Relaxed point defects in ZnAl7Ir8 (Pm-3m)

Each is one defect in a periodic cell, named by the atoms that it adds and removes. Nearby atoms may have rearranged, and its site needn't be the most stable one. Unless it was free, the lattice is the bulk crystal's, which may come from another functional.

One interstitial H atom (Al14HIr16Zn2), relaxed in r2SCAN with the lattice free:
33
Lattice="5.9849 6.048 0.0017 5.9866 0 5.9866 5.9832 0 -5.9832" pbc="T T T"
Ir 7.487 1.519 -4.49
Ir 10.463 4.524 -4.51
Al 5.953 0.001 -3.053
Al 8.986 3.051 -3.033
H 7.507 0.001 -1.554
Ir 4.496 1.524 -1.538
Ir 10.443 1.519 -1.534
Ir 7.485 1.663 -1.532
Ir 13.469 4.386 -1.53
Ir 10.481 4.525 -1.537
Ir 7.49 4.561 -1.537
Al 2.99 0.001 -0.036
Zn 5.964 0.001 -0.011
Al 9.006 0.001 0
Al 3.002 2.995 -0.021
Al 11.959 2.995 -0.019
Al 5.974 3.055 -0.021
Al 8.987 3.054 -0.02
Ir 4.481 1.525 1.472
Ir 7.492 1.524 1.457
Ir 10.465 1.525 1.475
Ir 7.489 4.53 1.494
Ir 10.466 4.524 1.473
Ir 13.476 4.525 1.459
Al 3.023 0.001 2.93
Al 5.989 0.001 2.963
Al 8.975 0.001 2.964
Al 5.974 2.995 2.951
Al 8.987 2.998 2.952
Al 11.959 3.054 2.953
Ir 7.491 1.488 4.448
Ir 10.445 4.53 4.45
Zn 5.985 0.001 5.954
